Relaxed structures: P-1 In4Sn3O12(01-1) on P42/mnm MgF2(110)

1 cell of In4Sn3O12(01-1) on 4 of MgF2(110), with [100] along [001]; the film is strained by +2.5% and −2.0% in the plane and +0.1% along its normal. The learned potential PET-MAD placed the film on the substrate, for up to three pairs of terminations. DFT then relaxed up to 6 Å on each side of the interface, with the rest of the substrate held and the rest of the film rigid, and the same atoms of each slab alone.

The interface (96 F, 32 In, 48 Mg, 96 O and 24 Sn atoms), relaxed in r2SCAN+rVV10:
296
Lattice="-6.0533 0 0 -3.0267 -12.9721 0 0 0 56" pbc="T T F"
F -6.056 -12.966 6.785
F -3.029 -12.966 6.785
F -6.056 -6.48 6.785
F -3.029 -6.48 6.785
Mg -4.542 -6.486 7.935
Mg -1.515 -6.486 7.935
Mg -4.542 0.001 7.935
Mg -1.515 0.001 7.935
F -7.565 -10.955 7.983
F -4.538 -10.955 7.983
F -7.565 -8.503 7.972
F -4.538 -8.503 7.972
F -4.538 -4.469 7.983
F -1.512 -4.469 7.983
F -4.538 -2.017 7.972
F -1.511 -2.017 7.972
Mg -6.052 -9.729 8.19
Mg -3.025 -9.729 8.19
Mg -6.052 -3.243 8.19
Mg -3.025 -3.243 8.19
F -6.055 -6.49 9.341
F -3.029 -6.49 9.341
F -3.029 -0.004 9.341
F -0.002 -0.004 9.341
F -6.053 -9.724 10.098
F -3.027 -9.724 10.098
F -6.053 -3.238 10.098
F -3.027 -3.238 10.098
F -7.566 -11.684 11.347
F -4.54 -11.684 11.347
Mg -6.053 -6.486 11.314
Mg -3.026 -6.486 11.314
F -4.54 -5.198 11.347
F -1.513 -5.198 11.347
Mg -3.026 0 11.314
Mg 0 0 11.314
Mg -7.567 -9.727 11.395
Mg -4.54 -9.727 11.395
F -7.566 -7.771 11.352
F -4.539 -7.771 11.352
Mg -4.54 -3.241 11.395
Mg -1.513 -3.241 11.395
F -4.539 -1.285 11.352
F -1.513 -1.285 11.352
F -6.053 -9.729 12.645
F -3.027 -9.729 12.645
F -6.053 -3.243 12.645
F -3.027 -3.243 12.645
F -6.053 -6.486 13.329
F -3.027 -6.486 13.329
F -3.027 0 13.329
F 0 0 13.329
F -7.567 -11.009 14.608
F -4.54 -11.009 14.608
Mg -6.053 -9.729 14.608
Mg -3.027 -9.729 14.608
F -7.567 -8.45 14.608
F -4.54 -8.45 14.608
Mg -4.54 -6.486 14.608
Mg -1.513 -6.486 14.608
F -4.54 -4.523 14.608
F -1.513 -4.523 14.608
Mg -6.053 -3.243 14.608
Mg -3.027 -3.243 14.608
F -4.54 -1.963 14.608
F -1.513 -1.963 14.608
Mg -4.54 0 14.608
Mg -1.513 0 14.608
F -6.053 -6.486 15.888
F -3.027 -6.486 15.888
F -3.027 0 15.888
F 0 0 15.888
F -6.053 -9.729 16.572
F -3.027 -9.729 16.572
F -6.053 -3.243 16.572
F -3.027 -3.243 16.572
F -7.567 -11.693 17.851
F -4.54 -11.693 17.851
Mg -7.567 -9.729 17.851
Mg -4.54 -9.729 17.851
F -7.567 -7.766 17.851
F -4.54 -7.766 17.851
Mg -6.053 -6.486 17.851
Mg -3.027 -6.486 17.851
F -4.54 -5.206 17.851
F -1.513 -5.206 17.851
Mg -4.54 -3.243 17.851
Mg -1.513 -3.243 17.851
F -4.54 -1.28 17.851
F -1.513 -1.28 17.851
Mg -3.027 0 17.851
Mg 0 0 17.851
F -6.053 -9.729 19.131
F -3.027 -9.729 19.131
F -6.053 -3.243 19.131
F -3.027 -3.243 19.131
F -6.053 -6.486 19.815
F -3.027 -6.486 19.815
F -3.027 0 19.815
F 0 0 19.815
Mg -7.543 -12.969 21.115
Mg -4.546 -12.96 21.1
F -7.563 -11.004 21.084
F -4.556 -10.994 21.091
Mg -6.065 -9.722 21.082
Mg -3.031 -9.727 21.084
F -7.569 -8.444 21.107
F -4.553 -8.448 21.125
Mg -4.535 -6.485 21.142
Mg -1.52 -6.483 21.143
F -4.541 -4.528 21.087
F -1.531 -4.525 21.092
Mg -6.06 -3.255 21.082
Mg -3.038 -3.238 21.074
F -4.557 -1.959 21.099
F -1.511 -1.958 21.115
F -3.024 -12.863 22.338
F -6.019 -12.964 22.434
F -6.053 -6.431 22.444
F -3.027 -6.557 22.463
F -3.038 -9.748 23.05
F -6.089 -3.314 23.044
F -3.072 -3.254 23.012
F -6.113 -9.744 23.057
F -4.597 -1.235 24.11
Mg -9.003 -12.896 24.258
Mg -4.62 -9.754 24.277
Mg -4.591 -3.199 24.317
Mg -1.588 -3.221 24.264
F -4.503 -11.716 24.39
Mg -7.598 -9.738 24.354
F -4.624 -7.769 24.439
F -4.415 -5.18 24.44
F -1.637 -5.207 24.399
F -1.323 -1.247 24.355
F -7.484 -11.712 24.462
F -7.457 -7.781 24.457
Mg -6.035 -6.338 24.459
Mg -2.968 -0.138 24.532
Mg -3.013 -6.613 24.556
F -3.082 -2.582 25.415
F -3.153 -9.652 25.515
F -6.19 -3.467 25.573
F -6.093 -9.925 25.695
O -6.02 -6.08 26.48
O -5.725 -12.939 26.653
O -2.845 -7.322 26.76
O -5.368 -1.351 26.832
O -8.721 -11.671 27.043
O -3.022 -4.377 27.076
Sn -6.803 -11.33 27.521
In -0.983 -4.14 27.469
Sn -0.832 -0.323 27.546
In -3.614 -9.415 27.628
Sn -7.037 -7.463 27.602
In -3.842 -2.477 27.608
In -4.169 -5.941 27.776
O -7.546 -9.409 27.901
O -4.961 -10.924 28.192
O -5.148 -7.941 28.207
O -1.742 -2.193 28.16
O -5.207 -4.026 28.592
O -7.351 -5.814 28.703
O -0.713 -0.17 29.548
O -7.147 -11.551 29.559
O -4.021 -1.895 29.768
O -3.554 -9.434 29.867
O -3.784 -6.288 29.893
O -7.194 -7.881 30.246
In -4.752 -11.394 30.307
In -5.025 -7.902 30.4
In -1.979 -1.909 30.391
Sn -7.812 -9.825 30.648
Sn -1.915 -5.912 30.586
Sn -4.799 -3.811 30.606
O -2.725 -3.979 30.759
In -4.909 -0.266 30.766
O -6.059 -5.345 31.157
O -6.197 -2.368 31.243
O -5.846 -9.923 31.347
O -2.661 -0.045 31.429
O -2.874 -11.448 31.512
O -4.895 -7.673 32.493
O -2.138 -6.117 32.581
O -8.001 -9.209 32.679
O -4.66 -3.771 32.75
O -4.795 -0.792 32.906
O -2.085 -2.17 33.184
In -5.903 -5.898 33.25
Sn -6.031 -9.326 33.364
Sn -6.075 -2.346 33.382
Sn -2.892 -0.259 33.463
In -2.755 -11.258 33.599
In -2.808 -4.235 33.556
In -3.044 -7.715 33.73
O -6.666 -11.283 33.78
O -4.032 -12.849 34.076
O -4.215 -9.717 34.121
O -6.821 -4.265 34.199
O -6.646 -7.611 34.431
O -4.062 -5.93 34.525
O -5.806 -2.099 35.389
O -3.223 -0.421 35.49
O -3.05 -3.767 35.718
O -8.682 -11.283 35.791
O -2.814 -8.15 35.839
O -6.232 -9.716 36.13
In -0.775 -0.315 36.182
In -4.089 -9.744 36.313
In -1.01 -3.794 36.361
Sn -6.866 -11.673 36.549
Sn -6.982 -7.771 36.455
Sn -3.797 -5.686 36.534
O -1.733 -5.857 36.734
In -3.968 -2.134 36.667
O -5.077 -7.238 37.012
O -4.896 -11.792 37.234
O -5.212 -4.259 37.167
O -1.675 -1.912 37.337
O -4.974 -0.356 37.418
O -3.905 -9.562 38.4
O -7.201 -8.005 38.487
O -7.011 -11.097 38.585
O -3.67 -5.659 38.656
O -3.805 -2.68 38.811
O -1.095 -4.059 39.09
In -4.913 -7.786 39.156
Sn -5.041 -11.215 39.27
Sn -5.085 -4.234 39.288
Sn -1.902 -2.147 39.369
In -1.818 -6.124 39.462
In -4.792 -0.175 39.505
In -8.107 -9.603 39.636
O -2.649 -0.199 39.686
O -3.225 -11.606 40.027
O -6.068 -1.765 39.981
O -5.831 -6.154 40.105
O -5.656 -9.499 40.337
O -3.072 -7.818 40.431
O -4.816 -3.987 41.295
O -2.233 -2.309 41.396
O -2.06 -5.655 41.624
O -7.878 -10.038 41.745
O -4.665 -0.199 41.697
O -5.242 -11.604 42.036
In -5.838 -2.203 42.088
In -3.099 -11.632 42.219
In -6.073 -5.683 42.267
Sn -5.992 -9.659 42.361
Sn -2.807 -7.574 42.44
Sn -2.85 -0.589 42.455
O -6.796 -7.746 42.64
In -2.978 -4.022 42.573
O -4.087 -9.127 42.918
O -4.222 -6.147 43.073
O -0.879 -0.709 43.14
O -6.739 -3.8 43.243
O -3.985 -2.244 43.324
O -2.979 -11.45 44.308
O -6.224 -9.894 44.392
O -2.682 -7.539 44.55
O -3.057 -0.018 44.488
O -2.822 -4.522 44.687
O -6.139 -5.935 44.936
In -3.95 -9.65 45.042
Sn -1.073 -0.097 45.136
Sn -4.081 -6.095 45.201
In -6.86 -7.985 45.317
Sn -6.947 -4.032 45.261
In -3.841 -2.045 45.44
In -7.149 -11.491 45.603
O -1.661 -2.014 45.719
O -4.83 -8.045 46.039
O -5.106 -3.599 45.954
O -5.341 -0.436 45.994
O -4.821 -11.393 46.23
O -8.196 -9.75 46.282
O -3.87 -5.827 47.189
O -1.339 -4.238 47.193
O -7.171 -7.549 47.39
O -3.686 -1.938 47.613
O -6.981 -11.955 47.841
In -5.101 -7.489 48.21
In -4.908 -4.13 48.159
Sn -1.899 -2.544 48.239
In -5.288 -0.574 48.159
Sn -5.074 -11.368 48.256
Sn -8.068 -9.276 48.255
O -1.358 -0.333 48.408
In -2.01 -5.867 48.461
O -6.05 -9.567 48.702
O -3.277 -10.743 48.855
O -6.044 -2.467 48.87
O -3.151 -7.78 49.04
O -5.978 -5.767 49.075
O -2.974 -4.028 49.211

The strained slab of P-1 In4Sn3O12(01-1) alone (32 In, 96 O and 24 Sn atoms), relaxed in r2SCAN+rVV10:
152
Lattice="-6.0533 0 0 -3.0267 -12.9721 0 0 0 35.84" pbc="T T F"
O -5.921 -5.888 6.623
O -2.909 -4.144 6.759
O -5.739 -2.143 6.794
O -8.616 -12.177 7.002
O -2.831 -7.442 6.98
O -2.824 -0.35 7.14
O -7.53 -9.591 7.418
In -6.879 -4.045 7.375
Sn -6.831 -11.515 7.578
Sn -6.987 -7.365 7.618
In -3.785 -2.426 7.63
Sn -0.816 -0.651 7.591
In -3.593 -9.339 7.674
In -3.982 -5.778 7.671
O -4.925 -10.93 7.985
O -5.202 -7.982 8.222
O -1.713 -2.377 8.457
O -5.017 -4.083 8.645
O -1.478 -5.667 8.651
O -7.086 -11.492 9.597
O -0.683 -0.164 9.555
O -3.535 -9.472 9.832
O -4.06 -1.867 9.793
O -3.776 -6.312 9.874
O -7.229 -7.896 10.107
In -4.755 -11.392 10.227
In -5.039 -7.867 10.389
In -2.026 -1.928 10.521
Sn -1.94 -5.879 10.574
Sn -4.804 -3.817 10.629
Sn -7.808 -9.818 10.693
In -4.929 -0.258 10.791
O -2.751 -3.98 10.897
O -6.063 -5.386 11.142
O -5.825 -9.895 11.342
O -6.205 -2.385 11.283
O -2.657 -0.015 11.443
O -2.876 -11.432 11.517
O -4.897 -7.67 12.501
O -2.14 -6.113 12.589
O -8.003 -9.205 12.687
O -4.662 -3.767 12.758
O -4.797 -0.788 12.913
O -2.087 -2.167 13.192
In -5.905 -5.894 13.258
Sn -6.034 -9.323 13.372
Sn -6.077 -2.342 13.39
Sn -2.894 -0.255 13.471
In -2.758 -11.255 13.607
In -2.81 -4.232 13.563
In -3.046 -7.711 13.738
O -6.668 -11.279 13.788
O -4.034 -12.845 14.083
O -4.217 -9.713 14.129
O -6.824 -4.262 14.207
O -6.648 -7.607 14.439
O -4.064 -5.926 14.533
O -5.809 -2.095 15.397
O -3.226 -0.417 15.498
O -3.053 -3.763 15.726
O -8.684 -11.279 15.798
O -2.817 -8.146 15.846
O -6.234 -9.712 16.138
In -0.777 -0.311 16.19
In -4.091 -9.74 16.321
In -1.012 -3.791 16.369
Sn -6.984 -7.767 16.463
Sn -3.799 -5.682 16.542
Sn -6.869 -11.669 16.557
O -1.735 -5.854 16.742
In -3.971 -2.13 16.675
O -5.08 -7.234 17.02
O -4.898 -11.789 17.241
O -5.215 -4.255 17.175
O -1.678 -1.908 17.345
O -4.977 -0.352 17.426
O -3.907 -9.558 18.407
O -7.204 -8.002 18.495
O -7.013 -11.093 18.593
O -3.672 -5.655 18.664
O -3.807 -2.676 18.819
O -1.097 -4.055 19.098
In -4.915 -7.782 19.164
Sn -5.044 -11.211 19.278
Sn -5.087 -4.231 19.296
Sn -1.904 -2.143 19.377
In -1.82 -6.12 19.469
In -4.794 -0.171 19.513
In -8.109 -9.6 19.644
O -2.652 -0.195 19.694
O -3.227 -11.602 20.035
O -6.071 -1.761 19.989
O -5.834 -6.15 20.113
O -5.658 -9.495 20.344
O -3.074 -7.815 20.439
O -4.819 -3.984 21.303
O -2.236 -2.305 21.404
O -2.063 -5.652 21.632
O -4.667 -0.196 21.704
O -7.88 -10.034 21.752
O -5.244 -11.601 22.044
In -5.84 -2.2 22.096
In -3.101 -11.629 22.227
In -6.075 -5.679 22.275
Sn -5.994 -9.656 22.369
Sn -2.809 -7.57 22.448
Sn -2.852 -0.585 22.463
O -6.799 -7.742 22.648
In -2.981 -4.019 22.581
O -4.09 -9.123 22.926
O -4.225 -6.144 23.081
O -0.881 -0.705 23.147
O -6.741 -3.797 23.251
O -3.987 -2.241 23.332
O -2.981 -11.446 24.316
O -6.227 -9.89 24.4
O -3.059 -0.014 24.495
O -2.685 -7.535 24.558
O -2.824 -4.519 24.695
O -6.141 -5.932 24.944
In -3.952 -9.647 25.049
Sn -1.075 -0.093 25.144
Sn -4.083 -6.091 25.209
In -6.863 -7.981 25.325
Sn -6.95 -4.029 25.268
In -3.843 -2.041 25.447
In -7.151 -11.488 25.611
O -1.663 -2.01 25.727
O -4.832 -8.042 26.047
O -5.108 -3.596 25.962
O -5.344 -0.432 26.002
O -4.823 -11.389 26.238
O -8.199 -9.747 26.29
O -3.872 -5.824 27.197
O -1.341 -4.234 27.201
O -7.173 -7.545 27.398
O -3.688 -1.934 27.621
O -6.983 -11.951 27.849
In -5.104 -7.486 28.218
In -4.91 -4.127 28.167
Sn -1.901 -2.541 28.247
In -5.29 -0.57 28.167
Sn -5.076 -11.364 28.264
Sn -8.07 -9.273 28.263
O -1.361 -0.329 28.416
In -2.012 -5.864 28.469
O -6.052 -9.563 28.71
O -3.279 -10.739 28.863
O -6.046 -2.463 28.877
O -3.153 -7.776 29.048
O -5.98 -5.763 29.083
O -2.976 -4.024 29.219

The interface (96 F, 32 In, 48 Mg, 96 O and 24 Sn atoms), relaxed in r2SCAN+rVV10:
296
Lattice="-6.0533 0 0 -3.0267 -12.9721 0 0 0 56" pbc="T T F"
F -6.056 -12.966 6.794
F -3.029 -12.966 6.794
F -6.056 -6.48 6.794
F -3.029 -6.48 6.794
Mg -4.542 -6.486 7.944
Mg -1.515 -6.486 7.944
Mg -4.542 0.001 7.944
Mg -1.515 0.001 7.944
F -7.565 -10.955 7.992
F -4.538 -10.955 7.992
F -7.565 -8.503 7.981
F -4.538 -8.503 7.981
F -4.538 -4.469 7.992
F -1.512 -4.469 7.992
F -4.538 -2.017 7.981
F -1.511 -2.017 7.981
Mg -6.052 -9.729 8.199
Mg -3.025 -9.729 8.199
Mg -6.052 -3.243 8.199
Mg -3.025 -3.243 8.199
F -6.055 -6.49 9.35
F -3.029 -6.49 9.35
F -3.029 -0.004 9.35
F -0.002 -0.004 9.35
F -6.053 -9.724 10.107
F -3.027 -9.724 10.107
F -6.053 -3.238 10.107
F -3.027 -3.238 10.107
Mg -6.053 -6.486 11.323
Mg -3.026 -6.486 11.323
Mg -3.026 0 11.323
Mg 0 0 11.323
F -7.566 -11.684 11.356
F -4.54 -11.684 11.356
Mg -7.567 -9.727 11.404
Mg -4.54 -9.727 11.404
F -7.566 -7.771 11.361
F -4.539 -7.771 11.361
F -4.54 -5.198 11.356
F -1.513 -5.198 11.356
Mg -4.54 -3.241 11.404
Mg -1.513 -3.241 11.404
F -4.539 -1.285 11.361
F -1.513 -1.285 11.361
F -6.053 -9.729 12.654
F -3.027 -9.729 12.654
F -6.053 -3.243 12.654
F -3.027 -3.243 12.654
F -6.053 -6.486 13.338
F -3.027 -6.486 13.338
F -3.027 0 13.338
F 0 0 13.338
F -7.567 -11.009 14.617
F -4.54 -11.009 14.617
Mg -6.053 -9.729 14.617
Mg -3.027 -9.729 14.617
F -7.567 -8.45 14.617
F -4.54 -8.45 14.617
Mg -4.54 -6.486 14.617
Mg -1.513 -6.486 14.617
F -4.54 -4.523 14.617
F -1.513 -4.523 14.617
Mg -6.053 -3.243 14.617
Mg -3.027 -3.243 14.617
F -4.54 -1.963 14.617
F -1.513 -1.963 14.617
Mg -4.54 0 14.617
Mg -1.513 0 14.617
F -6.053 -6.486 15.897
F -3.027 -6.486 15.897
F -3.027 0 15.897
F 0 0 15.897
F -6.053 -9.729 16.581
F -3.027 -9.729 16.581
F -6.053 -3.243 16.581
F -3.027 -3.243 16.581
F -7.567 -11.693 17.86
F -4.54 -11.693 17.86
Mg -7.567 -9.729 17.86
Mg -4.54 -9.729 17.86
F -7.567 -7.766 17.86
F -4.54 -7.766 17.86
Mg -6.053 -6.486 17.86
Mg -3.027 -6.486 17.86
F -4.54 -5.206 17.86
F -1.513 -5.206 17.86
Mg -4.54 -3.243 17.86
Mg -1.513 -3.243 17.86
F -4.54 -1.28 17.86
F -1.513 -1.28 17.86
Mg -3.027 0 17.86
Mg 0 0 17.86
F -6.053 -9.729 19.14
F -3.027 -9.729 19.14
F -6.053 -3.243 19.14
F -3.027 -3.243 19.14
F -6.053 -6.486 19.824
F -3.027 -6.486 19.824
F -3.027 0 19.824
F 0 0 19.824
F -7.575 -11.014 21.112
F -4.544 -11.016 21.111
Mg -6.058 -9.736 21.095
Mg -3.033 -9.72 21.093
F -7.557 -8.454 21.107
F -4.557 -8.456 21.103
Mg -7.552 -6.485 21.141
Mg -4.53 -6.492 21.144
F -4.536 -4.524 21.118
F -1.539 -4.517 21.132
Mg -6.062 -3.255 21.102
Mg -3.044 -3.233 21.097
F -4.561 -1.96 21.086
F -1.52 -1.963 21.108
Mg -4.538 -0.003 21.109
Mg -1.521 -0.004 21.117
F -3 -6.586 22.422
F -6.031 -6.422 22.431
F -6.05 -0.007 22.39
F -3.039 -0.026 22.434
F -6.084 -9.761 23.062
F -3.053 -9.701 23.053
F -6.08 -3.235 23.07
F -3.109 -3.141 23.062
Mg -3.05 -12.935 24.335
F -4.524 -11.665 24.328
Mg -7.602 -9.727 24.304
Mg -4.607 -9.681 24.336
F -4.591 -7.73 24.325
F -1.567 -5.225 24.269
Mg -1.617 -3.259 24.292
F -7.601 -11.706 24.374
F -7.328 -7.784 24.449
Mg -2.935 -6.636 24.443
F -4.337 -5.173 24.351
Mg -4.607 -3.245 24.375
F -1.462 -1.283 24.371
Mg -3.006 -0.017 24.446
Mg -5.953 -6.295 24.484
F -4.617 -1.268 24.481
F -3.076 -9.447 25.542
F -6.244 -3.574 25.565
F -6.178 -10.011 25.674
F -3.097 -3.091 25.677
O -2.666 -6.842 26.447
O -2.896 -0.051 26.444
O -5.701 -5.934 26.543
O -3.015 -11.539 26.882
O -5.983 -1.666 27.065
In -6.966 -11.353 27.363
O -4.921 -8.252 27.36
In -6.883 -7.47 27.373
Sn -3.921 -5.752 27.53
In -3.961 -1.717 27.46
Sn -3.756 -9.755 27.676
Sn -6.662 -3.492 27.747
In -1.122 -0.105 27.81
O -4.636 -3.84 27.952
O -7.796 -9.456 28.126
O -1.908 -4.973 28.15
O -2.141 -2.11 28.334
O -5.098 -11.136 28.479
O -7.398 -12.929 28.623
O -6.861 -7.382 29.486
O -4.027 -5.988 29.535
O -3.821 -9.059 29.741
O -6.565 -3.428 29.843
O -0.748 -0.464 29.948
Sn -7.938 -9.064 30.34
In -1.774 -5.652 30.279
Sn -1.985 -2.083 30.442
O -4.034 -1.98 30.389
Sn -4.841 -0.06 30.525
In -4.679 -11.058 30.611
In -4.731 -4.033 30.597
O -8.554 -11.055 30.684
In -4.963 -7.528 30.728
O -6.142 -9.455 31.113
O -5.993 -12.581 31.157
O -2.7 -4.071 31.241
O -2.517 -7.376 31.458
O -5.958 -5.707 31.526
O -1.709 -1.864 32.419
O -5.179 -0.186 32.519
O -5.006 -3.532 32.748
O -4.584 -11.048 32.82
O -4.77 -7.915 32.868
O -8.187 -9.481 33.159
In -2.731 -0.08 33.211
In -6.045 -9.509 33.342
In -2.966 -3.56 33.39
Sn -2.884 -7.536 33.484
Sn -2.769 -11.438 33.578
Sn -5.753 -5.451 33.563
In -5.924 -1.899 33.696
O -3.689 -5.623 33.764
O -7.033 -7.003 34.041
O -1.115 -4.024 34.196
O -6.851 -11.557 34.263
O -3.631 -1.677 34.366
O -0.877 -0.121 34.447
O -5.861 -9.327 35.429
O -3.104 -7.77 35.516
O -2.914 -10.862 35.614
O -5.625 -5.424 35.685
O -5.761 -2.445 35.84
O -3.051 -3.824 36.119
In -6.869 -7.551 36.185
Sn -6.997 -10.98 36.299
Sn -0.987 -4 36.317
Sn -3.858 -1.912 36.398
In -3.721 -12.912 36.534
In -3.773 -5.889 36.491
O -7.632 -12.936 36.715
In -4.01 -9.368 36.665
O -1.971 -1.53 37.011
O -5.181 -11.371 37.056
O -1.734 -5.919 37.135
O -7.612 -9.264 37.366
O -5.028 -7.584 37.46
O -6.772 -3.753 38.325
O -4.189 -2.074 38.425
O -3.594 -12.937 38.726
O -4.016 -5.421 38.653
O -3.78 -9.803 38.774
O -7.198 -11.37 39.065
In -1.741 -1.969 39.117
In -5.055 -11.398 39.248
In -1.976 -5.448 39.296
Sn -7.947 -9.425 39.39
Sn -4.763 -7.339 39.469
Sn -4.806 -0.354 39.484
In -4.934 -3.788 39.602
O -2.699 -7.511 39.669
O -6.043 -8.892 39.947
O -6.178 -5.913 40.102
O -2.835 -0.474 40.169
O -2.641 -3.566 40.272
O -5.94 -2.01 40.353
O -4.871 -11.215 41.334
O -8.167 -9.659 41.422
O -7.977 -12.751 41.52
O -4.636 -7.313 41.591
O -4.771 -4.334 41.746
O -2.061 -5.712 42.025
In -5.879 -9.44 42.091
Sn -6.007 -12.868 42.205
Sn -6.051 -5.888 42.223
Sn -2.868 -3.801 42.304
In -2.784 -7.777 42.397
In -5.758 -1.828 42.44
In -3.02 -11.257 42.571
O -3.615 -1.852 42.621
O -0.981 -3.419 42.917
O -6.797 -7.807 43.04
O -1.164 -0.287 42.962
O -6.622 -11.152 43.272
O -4.038 -9.472 43.366
O -5.864 -5.628 44.234
O -3.243 -3.955 44.326
O -3.083 -7.3 44.547
O -5.657 -1.867 44.634
O -2.768 -11.688 44.682
O -3.172 -0.293 44.935
In -6.858 -3.837 45.027
In -7.102 -7.302 45.169
In -1.032 -0.3 45.183
Sn -6.916 -11.311 45.285
Sn -3.781 -9.215 45.377
Sn -3.837 -2.234 45.401
In -4.021 -5.666 45.511
O -7.753 -9.373 45.603
O -5.045 -10.71 45.893
O -5.234 -7.656 45.987
O -1.883 -2.401 46.139
O -1.837 -5.454 46.171
O -5.034 -3.961 46.271
O -7.11 -11.553 47.277
O -0.975 -0.121 47.254
O -3.599 -8.966 47.446
O -4.088 -1.694 47.361
Sn -5.182 -7.782 48.041
O -3.899 -6.188 47.977
O -7.221 -7.472 48.062
In -4.97 -11.398 48.194
In -7.873 -9.732 48.183
Sn -1.957 -5.526 48.202
Sn -2.077 -1.729 48.189
In -5.006 -3.575 48.364
In -5.092 -0.109 48.48
O -2.863 -3.684 48.672
O -5.859 -9.549 48.849
O -6.273 -5.084 48.982
O -6.265 -1.973 49.002
O -3.021 -11.254 49.111
O -2.95 -0.175 49.195

The strained slab of P-1 In4Sn3O12(01-1) alone (32 In, 96 O and 24 Sn atoms), relaxed in r2SCAN+rVV10:
152
Lattice="-6.0533 0 0 -3.0267 -12.9721 0 0 0 35.84" pbc="T T F"
O -2.801 -11.146 6.619
O -2.732 -0.077 6.714
O -5.54 -9.369 6.82
O -5.51 -6.275 6.845
O -5.951 -1.781 6.973
O -2.885 -7.659 7.155
In -6.713 -11.226 7.345
In -6.8 -7.761 7.449
In -3.806 -12.904 7.62
Sn -3.675 -9.606 7.634
Sn -3.787 -5.802 7.611
In -3.935 -1.6 7.633
O -1.844 -5.141 7.746
O -4.6 -3.869 7.756
Sn -6.63 -3.545 7.775
O -2.166 -2.379 8.376
O -7.722 -12.75 8.544
O -7.708 -9.651 8.47
O -4.768 -11.217 8.563
O -6.774 -7.365 9.54
O -3.901 -5.885 9.638
O -3.867 -8.93 9.672
O -6.578 -3.691 9.82
O -0.706 -0.642 9.925
O -4.058 -1.963 10.226
In -1.731 -5.677 10.327
Sn -7.97 -9.102 10.417
Sn -1.979 -2.126 10.438
Sn -4.894 -0.03 10.533
In -4.718 -11.039 10.634
In -4.706 -4.034 10.647
In -4.952 -7.5 10.784
O -8.627 -11.044 10.883
O -6.015 -12.618 11.129
O -6.149 -9.471 11.175
O -2.671 -4.039 11.272
O -2.502 -7.388 11.492
O -5.942 -5.711 11.582
O -1.713 -1.866 12.445
O -5.183 -0.188 12.546
O -4.588 -11.05 12.847
O -5.01 -3.534 12.774
O -4.774 -7.917 12.895
O -8.192 -9.483 13.186
In -2.735 -0.082 13.239
In -6.049 -9.511 13.369
In -2.97 -3.561 13.417
Sn -2.888 -7.538 13.511
Sn -2.773 -11.44 13.605
Sn -5.757 -5.452 13.59
In -5.928 -1.901 13.723
O -3.693 -5.624 13.79
O -7.037 -7.005 14.068
O -1.119 -4.026 14.223
O -6.856 -11.559 14.29
O -3.635 -1.679 14.393
O -0.881 -0.123 14.474
O -5.865 -9.329 15.456
O -3.108 -7.772 15.543
O -2.918 -10.864 15.641
O -5.63 -5.426 15.712
O -5.765 -2.447 15.868
O -3.055 -3.825 16.146
In -6.873 -7.553 16.212
Sn -7.001 -10.982 16.326
Sn -0.991 -4.001 16.344
Sn -3.862 -1.914 16.425
In -3.778 -5.891 16.518
In -3.725 -12.914 16.561
O -7.636 -12.938 16.742
In -4.014 -9.37 16.692
O -1.975 -1.532 17.038
O -5.185 -11.373 17.083
O -1.738 -5.921 17.162
O -7.616 -9.266 17.393
O -5.032 -7.585 17.487
O -6.777 -3.754 18.352
O -4.193 -2.076 18.452
O -4.02 -5.422 18.681
O -3.598 -12.938 18.753
O -3.784 -9.805 18.801
O -7.202 -11.371 19.092
In -1.745 -1.97 19.145
In -5.059 -11.399 19.275
In -1.98 -5.45 19.323
Sn -7.952 -9.426 19.417
Sn -4.767 -7.341 19.496
Sn -4.81 -0.356 19.511
In -4.938 -3.789 19.629
O -2.703 -7.513 19.697
O -6.047 -8.893 19.974
O -6.182 -5.914 20.129
O -2.839 -0.475 20.196
O -2.645 -3.567 20.299
O -5.944 -2.011 20.38
O -4.875 -11.217 21.362
O -8.171 -9.661 21.449
O -7.981 -12.752 21.547
O -4.64 -7.314 21.618
O -4.775 -4.335 21.773
In -5.883 -9.441 22.118
O -2.065 -5.714 22.052
Sn -6.011 -12.87 22.232
Sn -6.055 -5.89 22.25
Sn -2.872 -3.802 22.331
In -2.788 -7.779 22.424
In -5.762 -1.83 22.467
In -3.024 -11.258 22.598
O -3.619 -1.854 22.648
O -0.985 -3.42 22.944
O -1.168 -0.289 22.989
O -6.801 -7.809 23.067
O -6.626 -11.154 23.299
O -4.042 -9.474 23.393
O -5.869 -5.63 24.261
O -3.247 -3.956 24.353
O -3.087 -7.302 24.574
O -2.772 -11.689 24.709
O -5.662 -1.869 24.661
O -3.176 -0.294 24.962
In -6.862 -3.839 25.054
In -7.106 -7.304 25.197
In -1.037 -0.302 25.21
Sn -6.92 -11.313 25.312
Sn -3.785 -9.217 25.404
Sn -3.841 -2.236 25.428
In -4.025 -5.667 25.538
O -7.757 -9.374 25.63
O -5.049 -10.712 25.92
O -5.238 -7.658 26.014
O -1.841 -5.456 26.198
O -1.887 -2.402 26.166
O -5.038 -3.963 26.298
O -7.114 -11.555 27.304
O -0.979 -0.123 27.281
O -4.092 -1.695 27.387
O -3.603 -8.968 27.473
O -3.903 -6.19 28.003
Sn -5.186 -7.784 28.068
O -7.225 -7.474 28.089
In -4.974 -11.4 28.221
In -7.877 -9.734 28.21
Sn -1.961 -5.527 28.229
Sn -2.081 -1.731 28.216
In -5.01 -3.577 28.391
In -5.096 -0.111 28.507
O -2.867 -3.686 28.699
O -5.863 -9.551 28.876
O -6.277 -5.086 29.009
O -6.269 -1.975 29.029
O -3.025 -11.256 29.137
O -2.954 -0.176 29.222
